Relaxed surfaces of Zr3Sn2C2 (R-3m)

Miller indices refer to the conventional cell with roughly a = 3.4 Å, c = 37.8 Å. A slab's termination, or an adsorbate's site, needn't be the most stable one. Unless it was free, the lattice is the bulk crystal's, which may come from another functional.

A (0001) slab with CO added as an adsorbate (C7OSn6Zr9), relaxed in RPBE with the first 15 atoms held:
23
Lattice="0 5.9018 0 -5.1111 2.9509 0 0 0 25.0776" pbc="T T F"
Sn 0 0 6.054
Sn -1.704 2.951 6.054
Sn -3.407 5.902 6.054
Zr -3.407 1.967 8.713
Zr 0 1.967 8.713
Zr -1.704 4.918 8.713
C -1.704 0.984 9.875
C -3.407 3.935 9.875
C 0 3.935 9.875
Zr 0 0 11.289
Zr -1.704 2.951 11.289
Zr -3.407 5.902 11.289
C -3.407 1.967 12.703
C 0 1.967 12.703
C -1.704 4.918 12.703
Zr -1.706 0.985 13.869
Zr -3.405 3.936 13.869
Zr 0 3.932 13.869
Sn 0 0 16.39
Sn -1.704 2.951 16.564
Sn -3.408 5.901 16.564
C 0 0.104 21.188
O 0 1.181 21.561

A (0001) slab with CO added as an adsorbate (C7OSn6Zr9), relaxed in RPBE with the first 15 atoms held:
23
Lattice="0 5.9018 0 -5.1111 2.9509 0 0 0 25.0776" pbc="T T F"
Sn 0 0 6.054
Sn -1.704 2.951 6.054
Sn -3.407 5.902 6.054
Zr -3.407 1.967 8.713
Zr 0 1.967 8.713
Zr -1.704 4.918 8.713
C -1.704 0.984 9.875
C -3.407 3.935 9.875
C 0 3.935 9.875
Zr 0 0 11.289
Zr -1.704 2.951 11.289
Zr -3.407 5.902 11.289
C -3.407 1.967 12.703
C 0 1.967 12.703
C -1.704 4.918 12.703
Zr 0 3.935 13.853
Zr -3.396 3.952 13.877
Zr -1.713 6.866 13.877
Sn -5.006 2.945 16.403
Sn -1.647 2.858 16.398
Sn -3.511 5.961 16.446
C -1.191 4.613 18.107
O -1.236 4.636 19.275
